Relaxed structures: P-6m2 WC(11-20) on Cmc21 Si2N2O(100)

2 cells of WC(11-20) on 1 of Si2N2O(100), with [1-100] along [001]; the film is strained by −3.1% and −3.6% in the plane and +2.0% along its normal. The learned potential PET-MAD placed the film on the substrate, for up to three pairs of terminations. DFT then relaxed up to 6 Å on each side of the interface, with the rest of the substrate held and the rest of the film rigid, and the same atoms of each slab alone.

The strained slab of P-6m2 WC(11-20) alone (16 C and 16 W atoms), relaxed in r2SCAN+rVV10:
32
Lattice="4.8488 0 0 0 5.4893 0 0 0 24" pbc="T T F"
C 0.692 0.861 6.928
W 4.056 2.234 6.885
C 0.692 3.606 6.928
W 4.056 4.978 6.885
C 3.201 0.861 8.303
W 1.57 2.234 8.293
C 3.2 3.606 8.303
W 1.57 4.978 8.293
C 0.791 0.861 9.785
W 4.002 2.234 9.786
C 0.791 3.606 9.785
W 4.002 4.978 9.786
C 3.215 0.861 11.266
W 1.583 2.234 11.261
C 3.215 3.606 11.266
W 1.583 4.978 11.261
C 0.795 0.86 12.747
W 4.007 2.234 12.745
C 0.795 3.605 12.747
W 4.007 4.979 12.745
C 3.216 0.86 14.218
W 1.581 2.234 14.222
C 3.216 3.604 14.218
W 1.581 4.979 14.222
C 0.789 0.859 15.716
W 3.996 2.234 15.725
C 0.789 3.603 15.716
W 3.996 4.979 15.725
C 3.115 0.858 17.039
C 3.115 3.603 17.039
W 1.645 2.233 17.117
W 1.645 4.978 17.117
